Relaxed structures from a DFT study of a Ge dangling bond (backed by three Ge) near the interface of GeO2 on Ge(001)

They can include metastable forms and reference structures, such as a clean host or a free molecule. Learned potentials proposed many of the starting structures, and made any amorphous part.

A reaction's end (Ge124H7O64, net moment 1 μB), relaxed in r2SCAN:
195
Lattice="11.3532 0 0 0 11.3532 0 0.4811 -0.3806 28.5721" pbc="T T T"
O 4.977 4.919 0.122
O 5.848 0.559 0.628
O 3.166 2.859 0.833
O 8.604 8.226 0.782
H 11.157 5.456 1.058
Ge 2.021 7.451 1.272
Ge 3.85 9.263 1.313
Ge 9.775 9.48 1.306
Ge 7.255 1.371 1.37
Ge 1.985 1.688 1.496
Ge 4.285 4.066 1.519
Ge 10.195 4.38 1.552
Ge 7.455 7.137 1.658
Ge 0.197 8.409 2.659
Ge 3.087 11.226 2.742
Ge 8.638 11.194 2.68
Ge 0.189 2.784 2.79
Ge 5.928 2.823 2.833
Ge 2.933 5.657 2.751
Ge 5.724 8.436 2.777
Ge 8.739 5.619 3.033
Ge 10.086 1.287 4.111
Ge 1.533 9.904 4.145
Ge 4.498 1.311 4.185
Ge 1.558 4.232 4.222
Ge 4.399 6.974 4.232
Ge 7.19 9.874 4.169
Ge 7.262 4.197 4.328
Ge 10.214 7.072 4.276
Ge 8.709 2.713 5.612
Ge 3.029 2.768 5.562
Ge 2.967 8.454 5.576
Ge 8.675 8.48 5.58
Ge 0.119 11.273 5.604
Ge 5.863 -0.07 5.66
Ge 0.2 5.616 5.701
Ge 5.805 5.594 5.692
Ge 1.577 1.354 6.978
Ge 10.104 4.161 7.042
Ge 7.268 7.05 7.016
Ge 4.405 9.85 7.019
Ge 7.289 1.333 7.069
Ge 4.402 4.153 7.077
Ge 1.614 7.039 7.08
Ge 10.066 9.872 7.057
Ge 2.981 -0.07 8.405
Ge 0.183 2.752 8.448
Ge 8.666 5.603 8.417
Ge 5.839 8.443 8.447
Ge 8.678 -0.075 8.508
Ge 5.849 2.744 8.466
Ge 3.009 5.6 8.497
Ge 0.147 8.438 8.457
Ge 1.59 9.86 9.844
Ge 4.395 1.325 9.851
Ge 10.128 1.344 9.894
Ge 1.577 4.165 9.899
Ge 7.264 4.2 9.851
Ge 4.45 7.017 9.896
Ge 10.074 7.001 9.865
Ge 7.236 9.853 9.904
Ge 0.196 -0.104 11.287
Ge 5.77 -0.093 11.29
Ge 3.016 2.741 11.307
Ge 8.703 2.812 11.257
Ge 5.848 5.572 11.306
Ge 11.49 5.587 11.29
Ge 8.661 8.413 11.302
Ge 3.015 8.461 11.275
Ge 7.2 1.414 12.578
Ge 1.626 1.281 12.725
Ge 4.418 4.171 12.745
Ge 1.584 7.026 12.65
Ge 7.237 6.992 12.734
Ge 10.125 9.827 12.688
Ge 10.101 4.183 12.755
Ge 4.38 9.857 12.782
Ge 8.619 -0.019 13.889
Ge 5.847 2.737 14.15
Ge 11.569 2.705 14.092
Ge 2.961 5.616 14.098
Ge 11.576 8.402 14.137
Ge 8.676 5.623 14.173
Ge 5.781 8.388 14.155
Ge 2.988 -0.094 14.283
Ge 7.31 9.882 15.323
Ge 10.062 1.258 15.367
Ge 1.624 4.132 15.511
Ge 7.253 4.18 15.57
Ge 4.276 7.032 15.624
Ge 10.176 6.98 15.583
Ge 4.521 1.278 15.665
Ge 1.551 9.797 15.731
Ge 9.159 8.963 16.584
Ge 10.881 10.783 16.733
Ge 8.939 2.886 16.776
Ge 6.018 -0.219 16.922
Ge 3.336 3.044 16.932
Ge 11.345 5.272 16.911
Ge 5.635 5.465 16.895
O 10.093 4.092 17.323
Ge 2.951 8.415 17.271
O 4.479 4.272 17.548
H 6.901 0.628 17.834
O 6.405 6.415 18.195
O 8.385 8.853 18.193
O 8.453 2.135 18.315
H 0.568 5.622 18.262
O 10.785 0.182 18.357
O 2.548 2.442 18.404
Ge 4.701 9.712 18.406
O 2.08 7.443 18.557
O 10.668 7.518 19.321
O 3.939 11.043 19.296
O 6.73 3.862 19.564
Ge 9.186 8.414 19.679
O 5.49 8.712 19.656
O 1.101 9.762 19.671
Ge 8.239 2.979 19.818
Ge 6.36 7.199 19.761
Ge 0.952 8.023 19.775
Ge 11.065 10.806 19.911
Ge 2.617 2.935 20.077
O 9.627 3.966 20.166
O 3.849 4.143 20.33
O 1.128 3.746 20.458
O 7.96 7.468 20.466
O 9.714 9.856 20.533
Ge 5.516 4.376 20.736
Ge 3.959 0.193 20.954
O 11.485 0.745 20.972
O 5.663 6.104 20.955
O 2.86 1.536 21.093
O 8.04 1.862 21.148
Ge 10.959 3.887 21.288
O 5.594 0.646 21.378
O 1.253 7.607 21.446
O 10.868 5.448 22.02
O 3.481 10.211 21.969
Ge 6.584 1.87 22.122
O 5.898 3.484 22.198
O 10.713 2.774 22.604
O 5.677 8.386 22.589
Ge 11.217 1.107 22.658
Ge 0.435 6.722 22.726
O 10 0.039 23.248
Ge 4.427 9.465 23.227
O 3.408 2.784 23.632
O 10.498 7.555 23.61
O 1.254 0.955 23.714
O 7.747 6.42 23.694
O 7.004 1.478 23.754
O 1.744 6.178 23.76
Ge 6.155 7.162 23.781
O 4.726 6.099 23.967
H 3.966 3.449 24.054
O 3.264 8.563 24.188
O 5.046 10.775 24.211
Ge 3.192 6.837 24.49
Ge 2.091 2.201 24.611
Ge 9.276 6.736 24.599
Ge 6.594 0.059 24.677
O 7.968 10.323 24.677
Ge 9.556 -0.268 24.919
O 1.012 3.537 24.911
O 10.035 5.229 25.084
O 6.093 8.235 25.174
O 10.669 9.876 25.493
H 9.503 0.966 25.793
O 2.79 1.47 26.038
Ge 11.201 4.268 25.971
O 8.812 7.71 25.991
O 3.021 6.474 26.21
O 6.451 0.663 26.316
Ge 7.158 8.031 26.536
O 1.859 10.063 26.655
O 10.349 2.959 26.772
O 0.481 7.691 26.784
Ge 11.591 9.414 26.875
H 4.23 7.392 27.101
H 3.936 8.92 27.1
Ge 2.683 0.161 27.165
O 0.753 5.066 27.248
O 6.554 6.52 27.167
Ge 1.68 6.557 27.418
O 4.471 8.237 27.531
O 7.019 9.467 27.535
O 4.255 10.833 27.574
Ge 6.017 10.932 27.604
O 8.096 4.251 27.714
Ge 9.392 3.185 28.242
Ge 6.986 5.403 28.446
O 10.823 9.872 28.379
O 1.778 0.686 28.559
O 8.684 1.598 28.569

A reaction's end (Ge124H7O64, net moment 1 μB), relaxed in r2SCAN:
195
Lattice="11.3532 0 0 0 11.3532 0 0.4811 -0.3806 28.5721" pbc="T T T"
O 5.829 0.38 0.667
O 3.125 2.773 0.722
O 8.543 8.213 0.796
H 11.129 5.434 1.003
Ge 1.939 7.494 1.248
Ge 7.203 1.319 1.294
Ge 9.718 9.471 1.298
Ge 1.899 1.669 1.421
Ge 4.324 3.894 1.372
Ge 10.188 4.356 1.542
Ge 3.815 9.191 1.532
H 4.529 6.382 1.683
Ge 7.397 7.103 1.655
Ge 3.227 5.81 2.509
Ge 0.146 8.415 2.667
Ge 3.025 11.241 2.696
Ge 8.641 11.22 2.655
Ge 5.911 2.739 2.831
Ge 0.216 2.814 2.802
Ge 5.739 8.401 2.897
Ge 8.724 5.599 3.012
Ge 10.1 1.293 4.1
Ge 1.516 9.893 4.145
Ge 4.473 1.259 4.181
Ge 1.667 4.261 4.154
Ge 7.218 9.902 4.176
Ge 7.24 4.173 4.295
Ge 10.199 7.043 4.268
Ge 4.397 6.986 4.352
Ge 3.029 2.747 5.55
Ge 8.706 2.705 5.598
Ge 2.935 8.46 5.631
Ge 8.683 8.472 5.579
Ge 0.123 11.272 5.602
Ge 0.244 5.606 5.655
Ge 5.815 5.554 5.72
Ge 5.863 11.266 5.668
Ge 1.578 1.347 6.982
Ge 10.128 4.155 7.01
Ge 7.277 7.038 7.018
Ge 4.409 9.846 7.042
Ge 7.287 1.33 7.07
Ge 4.401 4.116 7.086
Ge 1.591 7.024 7.103
Ge 10.073 9.86 7.054
Ge 2.987 -0.069 8.419
Ge 0.184 2.745 8.444
Ge 8.69 5.596 8.409
Ge 8.681 -0.087 8.502
Ge 5.855 2.731 8.483
Ge 3.01 5.58 8.497
Ge 5.845 8.424 8.455
Ge 11.49 8.428 8.476
Ge 7.282 4.191 9.848
Ge 1.597 9.848 9.847
Ge 4.399 1.318 9.871
Ge 10.132 1.331 9.891
Ge 1.579 4.152 9.906
Ge 4.454 6.998 9.897
Ge 10.071 6.991 9.882
Ge 7.243 9.841 9.908
Ge 0.203 -0.115 11.289
Ge 5.779 -0.105 11.298
Ge 3.018 2.733 11.324
Ge 8.712 2.798 11.258
Ge 5.86 5.559 11.306
Ge 11.495 5.576 11.297
Ge 3.024 8.447 11.275
Ge 8.661 8.403 11.32
Ge 7.21 1.403 12.586
Ge 1.625 1.267 12.737
Ge 1.594 7.016 12.651
Ge 7.237 6.976 12.747
Ge 10.137 9.819 12.697
Ge 4.433 4.165 12.753
Ge 10.106 4.166 12.76
Ge 4.388 9.843 12.785
Ge 8.631 -0.027 13.9
Ge 11.565 2.689 14.106
Ge 2.971 5.611 14.101
Ge 0.238 8.389 14.142
Ge 5.864 2.73 14.161
Ge 8.681 5.602 14.181
Ge 5.783 8.373 14.165
Ge 2.995 -0.109 14.289
Ge 7.326 9.86 15.323
Ge 10.058 1.25 15.399
Ge 1.634 4.119 15.504
Ge 7.271 4.164 15.598
Ge 4.276 7.025 15.639
Ge 10.19 6.958 15.578
Ge 4.534 1.268 15.663
Ge 1.565 9.778 15.744
Ge 9.173 8.935 16.586
Ge 10.889 10.759 16.732
Ge 8.95 2.875 16.84
Ge 6.043 -0.223 16.908
Ge 3.346 3.036 16.926
Ge 11.364 5.259 16.912
Ge 5.642 5.459 16.901
Ge 2.965 8.41 17.305
O 10.126 4.074 17.357
O 4.486 4.263 17.547
H 6.931 0.627 17.814
H 0.605 5.645 18.246
O 6.396 6.434 18.188
O 8.418 8.809 18.198
O 10.782 0.148 18.354
O 8.459 2.154 18.391
O 2.533 2.449 18.385
Ge 4.727 9.729 18.405
O 2.11 7.447 18.604
O 3.995 -0.249 19.251
O 10.7 7.49 19.376
O 6.704 3.883 19.593
Ge 9.205 8.379 19.696
O 5.53 8.746 19.657
O 1.106 9.756 19.705
Ge 6.36 7.209 19.762
Ge 0.979 8.016 19.83
Ge 8.214 3.015 19.888
Ge 11.056 10.791 19.918
Ge 2.588 2.943 20.059
O 9.587 4.032 20.217
O 3.817 4.15 20.328
O 1.084 3.739 20.408
O 7.965 7.437 20.467
O 9.709 9.835 20.537
Ge 5.478 4.404 20.751
Ge 3.969 0.234 20.919
O 5.606 6.137 20.935
O 11.446 0.755 20.953
O 2.817 1.532 21.059
O 8.014 1.939 21.251
Ge 10.951 3.907 21.299
O 5.577 0.74 21.372
O 1.3 7.601 21.499
O 3.513 10.2 21.864
O 10.933 5.45 22.065
Ge 6.536 1.936 22.202
O 5.856 3.557 22.237
Ge 11.195 1.109 22.644
O 10.698 2.777 22.597
O 5.704 8.414 22.627
Ge 0.47 6.734 22.789
O 9.98 0.04 23.229
Ge 4.42 9.501 23.174
O 3.399 2.769 23.59
O 10.489 7.557 23.615
O 1.245 0.953 23.677
O 7.724 6.44 23.726
Ge 6.141 7.205 23.847
O 6.886 1.553 23.852
O 1.735 6.244 23.906
H 3.933 3.466 23.991
O 4.699 6.163 24.028
O 3.219 8.637 24.104
O 4.977 10.831 24.155
Ge 2.07 2.211 24.57
Ge 9.281 6.71 24.595
Ge 3.201 6.957 24.569
O 7.883 10.37 24.575
Ge 6.501 0.084 24.732
O 1.001 3.558 24.846
Ge 9.461 -0.245 24.882
O 10.055 5.207 25.062
O 6.074 8.253 25.262
O 10.509 9.867 25.507
H 9.414 0.996 25.745
O 2.708 1.524 26.036
Ge 11.247 4.292 25.96
O 8.839 7.628 26.021
O 3.085 6.824 26.323
O 6.314 0.54 26.397
Ge 7.214 8.008 26.569
O 1.725 10.123 26.571
O 10.434 2.974 26.799
O 11.734 7.724 26.838
Ge 11.487 9.452 26.862
Ge 2.582 0.185 27.125
O 0.879 5.111 27.173
O 6.495 6.545 27.219
Ge 1.676 6.669 27.394
O 7.232 9.535 27.404
O 4.125 10.961 27.647
O 8.278 4.426 27.662
Ge 5.892 10.721 27.656
H 4.346 8.567 27.771
Ge 9.399 3.189 28.216
Ge 6.977 5.353 28.41
O 5.024 8.798 28.425
O 10.759 9.897 28.394
O 1.634 0.69 28.517
O 8.541 1.663 28.488
O 5.637 4.188 28.528

A reaction's end (Ge124H7O64, net moment 1 μB), relaxed in r2SCAN:
195
Lattice="11.3532 0 0 0 11.3532 0 0.4811 -0.3806 28.5721" pbc="T T T"
O 5.004 4.921 0.116
H 1.47 9.443 0.306
O 5.883 0.329 0.66
O 3.141 2.913 0.825
O 8.564 8.242 0.819
Ge 1.837 8.032 0.909
H 11.161 5.413 0.997
Ge 7.171 1.367 1.275
Ge 9.738 9.505 1.3
Ge 1.942 1.729 1.419
Ge 4.232 4.133 1.513
Ge 10.2 4.351 1.525
Ge 3.953 9.226 1.571
Ge 7.489 7.11 1.729
Ge 0.159 8.427 2.689
Ge 3.068 11.263 2.678
Ge 8.624 11.258 2.654
Ge 0.207 2.789 2.809
Ge 5.889 2.822 2.806
Ge 2.864 5.714 2.78
Ge 5.791 8.344 2.947
Ge 8.789 5.58 3.051
Ge 10.108 1.278 4.111
Ge 1.564 9.895 4.135
Ge 4.503 1.29 4.167
Ge 1.616 4.2 4.248
Ge 7.249 9.89 4.19
Ge 7.27 4.159 4.309
Ge 4.387 6.892 4.305
Ge 10.258 7.023 4.299
Ge 3.051 2.711 5.595
Ge 8.727 2.692 5.618
Ge 2.987 8.438 5.604
Ge 8.722 8.463 5.593
Ge 0.154 11.259 5.604
Ge 5.844 5.543 5.731
Ge 0.247 5.571 5.729
Ge 5.879 11.271 5.664
Ge 1.596 1.323 7.009
Ge 7.301 7.03 7.025
Ge 4.429 9.837 7.032
Ge 7.305 1.318 7.077
Ge 4.426 4.111 7.095
Ge 10.12 4.14 7.054
Ge 1.633 7.02 7.102
Ge 10.109 9.852 7.063
Ge 3.006 -0.095 8.432
Ge 8.694 5.586 8.435
Ge 8.705 -0.097 8.508
Ge 0.202 2.731 8.464
Ge 5.874 2.718 8.495
Ge 3.037 5.575 8.509
Ge 0.172 8.418 8.481
Ge 5.868 8.423 8.454
Ge 4.415 1.304 9.874
Ge 10.149 1.321 9.904
Ge 1.6 4.146 9.911
Ge 7.29 4.182 9.864
Ge 4.48 6.995 9.903
Ge 10.097 6.982 9.885
Ge 1.618 9.835 9.864
Ge 7.266 9.832 9.91
Ge 0.221 -0.125 11.3
Ge 5.801 -0.114 11.301
Ge 3.036 2.725 11.325
Ge 8.73 2.792 11.268
Ge 5.875 5.554 11.319
Ge 11.516 5.569 11.305
Ge 3.045 8.436 11.286
Ge 8.685 8.394 11.319
Ge 7.227 1.396 12.587
Ge 1.643 1.265 12.74
Ge 1.611 7.008 12.661
Ge 7.263 6.97 12.749
Ge 10.153 9.808 12.702
Ge 4.446 4.155 12.757
Ge 10.125 4.162 12.767
Ge 4.407 9.838 12.787
Ge 8.649 -0.034 13.898
Ge 11.583 2.686 14.112
Ge 2.985 5.601 14.107
Ge 5.88 2.722 14.158
Ge 8.702 5.598 14.189
Ge 0.25 8.381 14.151
Ge 5.807 8.368 14.161
Ge 3.014 -0.108 14.285
Ge 7.343 9.857 15.319
Ge 10.072 1.245 15.396
Ge 1.647 4.116 15.515
Ge 7.286 4.155 15.594
Ge 4.301 7.019 15.627
Ge 10.205 6.952 15.597
Ge 4.554 1.263 15.661
Ge 1.578 9.787 15.733
Ge 9.187 8.939 16.587
Ge 10.904 10.763 16.739
Ge 8.955 2.859 16.836
Ge 3.365 3.03 16.921
Ge 11.372 5.244 16.931
Ge 5.66 5.451 16.894
Ge 6.059 11.123 16.905
Ge 2.983 8.415 17.265
O 10.136 4.051 17.354
O 4.495 4.266 17.544
H 6.945 0.617 17.815
O 6.437 6.404 18.184
O 8.411 8.838 18.193
H 0.604 5.607 18.275
O 10.78 0.164 18.357
O 8.447 2.12 18.375
O 2.566 2.424 18.378
Ge 4.736 9.718 18.387
O 2.102 7.449 18.538
O 3.997 11.084 19.24
O 10.698 7.515 19.313
O 6.682 3.833 19.578
O 5.525 8.718 19.632
Ge 6.378 7.195 19.747
Ge 9.209 8.394 19.682
O 1.114 9.771 19.66
Ge 0.981 8.03 19.764
Ge 8.193 2.968 19.878
Ge 11.067 10.8 19.917
Ge 2.592 2.928 20.05
O 9.57 3.979 20.189
O 3.806 4.151 20.326
O 1.075 3.71 20.363
O 7.978 7.444 20.456
O 9.728 9.835 20.54
Ge 5.473 4.384 20.74
Ge 3.955 0.206 20.909
O 5.64 6.115 20.927
O 11.455 0.75 20.97
O 2.817 1.515 21.048
O 7.997 1.904 21.253
Ge 10.945 3.889 21.258
O 5.562 0.703 21.376
O 1.314 7.607 21.424
O 3.486 10.171 21.847
O 10.905 5.472 21.938
Ge 6.513 1.91 22.2
O 5.849 3.537 22.225
O 10.726 2.797 22.593
O 5.703 8.403 22.556
Ge 11.207 1.121 22.66
Ge 0.484 6.712 22.69
Ge 4.4 9.451 23.142
O 9.975 0.072 23.244
O 3.368 2.826 23.528
O 10.524 7.547 23.542
O 7.76 6.416 23.583
O 1.258 0.967 23.69
O 1.763 6.141 23.738
Ge 6.163 7.148 23.715
O 6.812 1.545 23.863
H 3.97 3.456 23.942
O 4.737 6.085 23.884
O 3.224 8.534 24.053
O 4.934 10.763 24.154
Ge 3.22 6.833 24.443
Ge 9.302 6.671 24.472
O 7.839 10.384 24.534
Ge 2.103 2.226 24.566
Ge 6.436 0.066 24.734
Ge 9.405 -0.218 24.88
O 1.012 3.541 24.895
O 10.052 5.156 24.921
O 6.106 8.129 25.172
O 10.381 9.86 25.541
H 9.333 1.025 25.739
Ge 11.203 4.297 25.924
O 2.842 1.573 25.999
O 8.858 7.502 25.957
O 3.084 6.55 26.166
O 6.193 0.513 26.392
O 1.64 10.353 26.432
Ge 7.284 8.053 26.453
O 0.511 7.806 26.56
O 10.331 3.022 26.765
Ge 11.512 9.498 26.79
Ge 2.595 0.277 27.13
O 0.725 5.189 27.162
Ge 1.682 6.676 27.239
O 7.249 9.583 27.26
O 6.488 6.834 27.474
O 8.135 4.443 27.653
Ge 5.838 10.676 27.67
O 4.08 -0.293 27.803
Ge 9.333 3.252 28.201
H 5.574 8.107 28.207
O 5.091 8.942 28.433
O 10.815 9.84 28.37
O 1.64 0.85 28.495
O 8.506 1.709 28.47
Ge 6.978 5.467 28.499

A reaction's end (Ge124H7O64, net moment 1 μB), relaxed in r2SCAN:
195
Lattice="11.3532 0 0 0 11.3532 0 0.4811 -0.3806 28.5721" pbc="T T T"
O 4.982 4.911 0.121
O 5.85 0.554 0.631
O 3.164 2.86 0.835
O 8.604 8.227 0.782
H 11.156 5.457 1.059
Ge 2.021 7.451 1.27
Ge 3.85 9.266 1.31
Ge 9.776 9.48 1.307
Ge 7.255 1.373 1.369
Ge 1.981 1.69 1.496
Ge 4.285 4.065 1.52
Ge 10.193 4.38 1.551
Ge 7.455 7.138 1.659
Ge 2.934 5.659 2.75
Ge 0.197 8.407 2.658
Ge 3.084 11.226 2.739
Ge 8.64 11.197 2.678
Ge 0.187 2.786 2.791
Ge 5.927 2.822 2.835
Ge 5.724 8.439 2.777
Ge 8.738 5.619 3.033
Ge 10.086 1.288 4.112
Ge 1.532 9.904 4.145
Ge 4.495 1.31 4.185
Ge 1.558 4.234 4.221
Ge 4.399 6.976 4.231
Ge 7.19 9.876 4.168
Ge 7.261 4.198 4.328
Ge 10.213 7.072 4.276
Ge 8.708 2.714 5.613
Ge 3.028 2.768 5.561
Ge 2.967 8.455 5.576
Ge 8.674 8.481 5.579
Ge 0.119 11.273 5.603
Ge 5.862 -0.069 5.66
Ge 0.2 5.617 5.701
Ge 5.805 5.595 5.692
Ge 1.576 1.355 6.978
Ge 10.104 4.162 7.042
Ge 7.267 7.051 7.016
Ge 4.405 9.85 7.019
Ge 7.288 1.333 7.069
Ge 4.401 4.153 7.076
Ge 1.613 7.04 7.08
Ge 10.065 9.872 7.057
Ge 2.981 -0.07 8.405
Ge 0.182 2.753 8.448
Ge 8.665 5.604 8.417
Ge 5.838 8.443 8.448
Ge 8.677 -0.075 8.508
Ge 5.848 2.745 8.466
Ge 3.009 5.6 8.497
Ge 0.147 8.438 8.457
Ge 1.589 9.86 9.844
Ge 4.394 1.326 9.851
Ge 10.127 1.344 9.894
Ge 1.577 4.165 9.899
Ge 7.263 4.201 9.851
Ge 4.449 7.017 9.896
Ge 10.073 7.001 9.865
Ge 7.236 9.853 9.904
Ge 0.195 -0.104 11.287
Ge 5.77 -0.093 11.289
Ge 3.015 2.741 11.307
Ge 8.702 2.812 11.257
Ge 5.847 5.573 11.306
Ge 11.489 5.588 11.289
Ge 8.66 8.413 11.302
Ge 3.014 8.461 11.275
Ge 7.199 1.414 12.578
Ge 1.625 1.281 12.725
Ge 4.418 4.171 12.745
Ge 1.584 7.026 12.65
Ge 7.236 6.992 12.735
Ge 10.125 9.827 12.688
Ge 10.1 4.183 12.755
Ge 4.379 9.857 12.781
Ge 8.618 -0.019 13.889
Ge 11.568 2.705 14.092
Ge 2.96 5.616 14.098
Ge 11.575 8.402 14.138
Ge 5.846 2.736 14.15
Ge 8.675 5.623 14.173
Ge 5.78 8.388 14.155
Ge 2.987 -0.093 14.283
Ge 7.309 9.882 15.324
Ge 10.061 1.258 15.367
Ge 1.623 4.132 15.511
Ge 7.252 4.18 15.57
Ge 4.275 7.032 15.624
Ge 10.175 6.979 15.583
Ge 4.521 1.278 15.665
Ge 1.55 9.797 15.731
Ge 9.157 8.962 16.584
Ge 10.88 10.783 16.733
Ge 8.938 2.885 16.776
Ge 6.017 -0.22 16.922
Ge 3.334 3.044 16.932
Ge 11.344 5.271 16.911
Ge 5.634 5.464 16.895
O 10.094 4.089 17.324
Ge 2.949 8.415 17.271
O 4.477 4.272 17.549
H 6.901 0.626 17.835
O 6.404 6.413 18.195
O 8.383 8.853 18.193
O 8.451 2.134 18.314
H 0.567 5.622 18.262
O 10.783 0.182 18.358
O 2.546 2.442 18.404
Ge 4.699 9.711 18.406
O 2.079 7.444 18.557
O 10.666 7.519 19.32
O 3.936 11.04 19.297
O 6.726 3.858 19.564
Ge 9.184 8.413 19.679
O 5.487 8.71 19.655
O 1.099 9.763 19.671
Ge 8.236 2.977 19.818
Ge 6.359 7.197 19.762
Ge 0.949 8.024 19.774
Ge 11.062 10.807 19.911
Ge 2.615 2.934 20.077
O 9.623 3.964 20.166
O 3.847 4.141 20.332
O 1.124 3.744 20.457
O 7.958 7.468 20.466
O 9.712 9.855 20.533
Ge 5.514 4.374 20.737
Ge 3.955 0.191 20.955
O 11.481 0.745 20.973
O 5.662 6.101 20.955
O 2.856 1.534 21.093
O 8.037 1.859 21.148
Ge 10.955 3.887 21.287
O 5.59 0.644 21.379
O 1.249 7.608 21.446
O 10.863 5.449 22.015
O 3.477 10.21 21.972
Ge 6.581 1.867 22.123
O 5.896 3.482 22.198
O 10.709 2.775 22.605
O 5.673 8.385 22.587
Ge 11.213 1.107 22.659
Ge 0.43 6.722 22.724
Ge 4.423 9.462 23.228
O 9.996 0.04 23.25
O 3.403 2.787 23.627
O 10.494 7.555 23.608
O 1.251 0.957 23.714
O 7.744 6.417 23.69
O 7.001 1.475 23.755
O 1.74 6.175 23.756
Ge 6.151 7.158 23.776
H 3.962 3.452 24.049
O 4.722 6.095 23.962
O 3.261 8.558 24.189
O 5.043 10.772 24.214
Ge 3.189 6.832 24.487
Ge 2.089 2.203 24.61
Ge 9.272 6.734 24.596
Ge 6.59 0.057 24.679
O 7.965 10.322 24.68
Ge 9.553 -0.269 24.921
O 1.01 3.539 24.91
O 10.033 5.228 25.079
O 6.09 8.23 25.17
O 10.665 9.874 25.494
H 9.501 0.964 25.796
O 2.79 1.475 26.036
Ge 11.198 4.269 25.969
O 8.805 7.702 25.992
O 3.019 6.463 26.206
O 6.446 0.662 26.317
Ge 7.152 8.031 26.534
O 1.859 10.07 26.654
O 10.346 2.96 26.77
O 0.488 7.693 26.779
Ge 11.593 9.415 26.874
H 4.23 7.399 27.091
H 3.897 8.918 27.075
Ge 2.679 0.17 27.167
O 0.747 5.067 27.247
O 6.537 6.529 27.178
Ge 1.68 6.554 27.415
O 4.448 8.253 27.514
O 7.011 9.466 27.532
O 4.249 10.848 27.588
Ge 6.011 10.932 27.606
O 8.103 4.267 27.706
Ge 9.389 3.191 28.239
Ge 6.984 5.405 28.447
O 10.826 9.871 28.38
O 1.77 0.696 28.557
O 8.674 1.607 28.565
